Relaxed crystal structures

Ca3Fe3SbSi2O14 (P321), relaxed in r2SCAN+U:
{"group": "P321", "cell": {"a": 8.125, "c": 5.078}, "sites": [["Ca", "3e", 0.4268, 0, 0], ["Fe", "3f", 0.7499, 0, 0.5], ["Sb", "1a", 0, 0, 0], ["Si", "2d", "1/3", "2/3", 0.4467], ["O", "2d", "1/3", "2/3", 0.762], ["O", "6g", 0.0784, 0.2227, 0.7673], ["O", "6g", 0.1548, 0.6766, 0.3099]]}

BaFeSi3O9 (Ama2), relaxed in r2SCAN+U:
{"group": "Ama2", "cell": {"a": 9.741, "b": 6.714, "c": 11.308}, "sites": [["Ba", "4a", 0, 0, 0.6667], ["Fe", "4a", 0, 0, 0.3275], ["Si", "4b", 0.25, 0.9432, 0.1404], ["Si", "4b", 0.25, 0.828, 0.883], ["Si", "4b", 0.25, 0.2612, 0.9529], ["O", "4b", 0.25, 0.1712, 0.0889], ["O", "4b", 0.25, 0.7908, 0.0272], ["O", "4b", 0.25, 0.0739, 0.8617], ["O", "8c", 0.1113, 0.883, 0.2107], ["O", "8c", 0.1116, 0.2524, 0.3223], ["O", "8c", 0.1118, 0.8944, 0.4485]]}

FeSi5O12 (P2), relaxed in r2SCAN+U:
{"group": "P2", "cell": {"a": 8.812, "b": 4.883, "c": 5.523, "beta": 89.8}, "sites": [["Fe", "1a", 0, 0.4674, 0], ["Si", "1c", 0.5, 0.9658, 0], ["Si", "2e", 0.2833, 0.2715, 0.3416], ["Si", "2e", 0.7513, 0.765, 0.3326], ["O", "2e", 0.1541, 0.2887, 0.134], ["O", "2e", 0.6342, 0.7761, 0.1072], ["O", "2e", 0.0839, 0.6576, 0.7559], ["O", "2e", 0.5632, 0.1565, 0.7823], ["O", "2e", 0.7728, 0.0679, 0.445], ["O", "2e", 0.3166, 0.5682, 0.4573]]}

TiSi5O12 (P2), relaxed in r2SCAN+U:
{"group": "P2", "cell": {"a": 8.962, "b": 4.908, "c": 5.519, "beta": 89.15}, "sites": [["Ti", "1a", 0, 0.4567, 0], ["Si", "1c", 0.5, 0.9625, 0], ["Si", "2e", 0.2778, 0.2661, 0.3403], ["Si", "2e", 0.7468, 0.7671, 0.3329], ["O", "2e", 0.1417, 0.26, 0.1507], ["O", "2e", 0.6235, 0.7676, 0.1216], ["O", "2e", 0.0949, 0.6675, 0.7786], ["O", "2e", 0.5724, 0.1565, 0.7925], ["O", "2e", 0.7658, 0.0741, 0.4318], ["O", "2e", 0.3049, 0.5705, 0.4447]]}

K2FeSi3O9 (P-1), relaxed in r2SCAN+U:
{"group": "P-1", "cell": {"a": 6.711, "b": 6.734, "c": 9.935, "alpha": 87.3, "beta": 90.84, "gamma": 120.12}, "sites": [["Fe", "1a", 0, 0, 0], ["Fe", "1b", 0, 0, 0.5], ["K", "2i", 0.3405, 0.669, 0.0559], ["K", "2i", 0.3183, 0.6589, 0.4437], ["Si", "2i", 0.3678, 0.239, 0.2477], ["Si", "2i", 0.7511, 0.1237, 0.2575], ["Si", "2i", 0.8679, 0.624, 0.2454], ["O", "2i", 0.4819, 0.0734, 0.2633], ["O", "2i", 0.9166, 0.405, 0.2476], ["O", "2i", 0.5858, 0.507, 0.2396], ["O", "2i", 0.2511, 0.2176, 0.1026], ["O", "2i", 0.7706, 0.0043, 0.1289], ["O", "2i", 0.9896, 0.7546, 0.1031], ["O", "2i", 0.2266, 0.2293, 0.3791], ["O", "2i", 0.767, 0.0208, 0.4062], ["O", "2i", 0.9703, 0.7508, 0.3809]]}

Rb2FeSi3O9 (P-1), relaxed in r2SCAN+U:
{"group": "P-1", "cell": {"a": 6.836, "b": 6.859, "c": 9.983, "alpha": 87.5, "beta": 90.9, "gamma": 120.11}, "sites": [["Fe", "1a", 0, 0, 0], ["Fe", "1b", 0, 0, 0.5], ["Rb", "2i", 0.3371, 0.6704, 0.0584], ["Rb", "2i", 0.3247, 0.6593, 0.4415], ["Si", "2i", 0.3704, 0.2325, 0.2489], ["Si", "2i", 0.7598, 0.1345, 0.2567], ["Si", "2i", 0.8591, 0.6231, 0.245], ["O", "2i", 0.4927, 0.0784, 0.2629], ["O", "2i", 0.9143, 0.4122, 0.2475], ["O", "2i", 0.5806, 0.4987, 0.2404], ["O", "2i", 0.2506, 0.2029, 0.1056], ["O", "2i", 0.7829, 0.02, 0.1284], ["O", "2i", 0.9716, 0.7503, 0.1024], ["O", "2i", 0.2337, 0.2192, 0.3813], ["O", "2i", 0.7829, 0.0384, 0.4042], ["O", "2i", 0.9588, 0.7532, 0.3785]]}

BaFeSi3O9 (Cc), relaxed in r2SCAN+U:
{"group": "Cc", "cell": {"a": 11.492, "b": 6.601, "c": 9.748, "beta": 92.08}, "sites": [["Ba", "4a", 0.6637, -0.0021, 0], ["Fe", "4a", 0.3316, -0.005, 0.0002], ["Si", "4a", 0.1443, 0.9277, 0.2489], ["Si", "4a", 0.8911, 0.8117, 0.2533], ["Si", "4a", 0.96, 0.2517, 0.2484], ["O", "4a", 0.0934, 0.1594, 0.2427], ["O", "4a", 0.0318, 0.773, 0.2611], ["O", "4a", 0.87, 0.0588, 0.2467], ["O", "4a", 0.2112, 0.8601, 0.1164], ["O", "4a", 0.2155, 0.119, 0.8927], ["O", "4a", 0.3291, 0.2305, 0.113], ["O", "4a", 0.3248, 0.7569, 0.889], ["O", "4a", 0.4522, 0.8829, 0.1067], ["O", "4a", 0.4561, 0.1135, 0.8833]]}

Li4Ca2FeSiO8 (P-42m), relaxed in r2SCAN+U:
{"group": "P-42m", "cell": {"a": 5.116, "c": 6.474}, "sites": [["Fe", "1a", 0, 0, 0], ["Si", "1b", 0.5, 0.5, 0.5], ["Ca", "1c", 0, 0, 0.5], ["Ca", "1d", 0.5, 0.5, 0], ["Li", "4m", 0, 0.5, 0.2514], ["O", "4n", 0.2107, 0.2107, 0.1437], ["O", "4n", 0.6921, 0.6921, 0.6377]]}

K2FeGeSi2O9 (P-1), relaxed in r2SCAN+U:
{"group": "P-1", "cell": {"a": 6.904, "b": 6.787, "c": 10.141, "alpha": 90.54, "beta": 88.97, "gamma": 124.74}, "sites": [["Fe", "1a", 0, 0, 0], ["Fe", "1b", 0, 0, 0.5], ["K", "2i", 0.3549, 0.658, 0.0761], ["K", "2i", 0.3394, 0.6766, 0.4432], ["Ge", "2i", 0.3344, 0.1792, 0.2696], ["Si", "2i", 0.7747, 0.1411, 0.2659], ["Si", "2i", 0.8746, 0.6344, 0.2261], ["O", "2i", 0.4953, 0.0479, 0.2746], ["O", "2i", 0.94, 0.4372, 0.2542], ["O", "2i", 0.5973, 0.5011, 0.2609], ["O", "2i", 0.2658, 0.1981, 0.1057], ["O", "2i", 0.7986, 0.0078, 0.1448], ["O", "2i", 0.9517, 0.716, 0.0746], ["O", "2i", 0.2679, 0.261, 0.4237], ["O", "2i", 0.8131, 0.0773, 0.4133], ["O", "2i", 1.0447, 0.8625, 0.3216]]}

K2TiGeSi2O9 (P21/m), relaxed in r2SCAN+U:
{"group": "P2_1/m", "cell": {"a": 6.773, "b": 10.111, "c": 6.827, "beta": 119.32}, "sites": [["K", "4f", 0.3386, 0.0557, 0.6603], ["Ti", "2a", 0, 0, 0], ["Ge", "2e", 0.8761, 0.25, 0.6243], ["Si", "2e", 0.3736, 0.25, 0.2455], ["Si", "2e", 0.7522, 0.25, 0.12], ["O", "2e", 0.4929, 0.25, 0.0862], ["O", "2e", 0.5788, 0.25, 0.5115], ["O", "2e", 0.9272, 0.25, 0.3917], ["O", "4f", 0.0086, 0.6012, 0.2497], ["O", "4f", 0.2278, 0.6159, 0.9949], ["O", "4f", 0.2409, 0.1141, 0.2167]]}

K2FeGeSi2O9 (P21/m), relaxed in r2SCAN+U:
{"group": "P2_1/m", "cell": {"a": 6.715, "b": 9.978, "c": 6.766, "beta": 119.84}, "sites": [["K", "4f", 0.337, 0.059, 0.6528], ["Ge", "2a", 0, 0, 0], ["Fe", "2e", 0.8808, 0.25, 0.6422], ["Si", "2e", 0.375, 0.25, 0.2363], ["Si", "2e", 0.7701, 0.25, 0.127], ["O", "2e", 0.5039, 0.25, 0.084], ["O", "2e", 0.5697, 0.25, 0.5102], ["O", "2e", 0.9454, 0.25, 0.3996], ["O", "4f", 0.0089, 0.5884, 0.25], ["O", "4f", 0.2197, 0.6159, 1.0018], ["O", "4f", 0.2412, 0.1113, 0.2032]]}

K2FeGeSi2O9 (P-1), relaxed in r2SCAN+U:
{"group": "P-1", "cell": {"a": 6.89, "b": 6.8, "c": 9.942, "alpha": 92.72, "beta": 87.65, "gamma": 124.53}, "sites": [["Ge", "1a", 0, 0, 0], ["Ge", "1b", 0, 0, 0.5], ["K", "2i", 0.3605, 0.6851, 0.0797], ["K", "2i", 0.3154, 0.6516, 0.4356], ["Fe", "2i", 0.3314, 0.1824, 0.2761], ["Si", "2i", 0.7907, 0.1641, 0.2681], ["Si", "2i", 0.8519, 0.6393, 0.2236], ["O", "2i", 0.5105, 0.0482, 0.2841], ["O", "2i", 0.9298, 0.4546, 0.2449], ["O", "2i", 0.5776, 0.5132, 0.2662], ["O", "2i", 0.2792, 0.1644, 0.1024], ["O", "2i", 0.8279, 0.0341, 0.1413], ["O", "2i", 0.9153, 0.7108, 0.0683], ["O", "2i", 0.2985, 0.2417, 0.4526], ["O", "2i", 0.89, 0.1576, 0.4115], ["O", "2i", 0.0264, 0.8733, 0.3233]]}
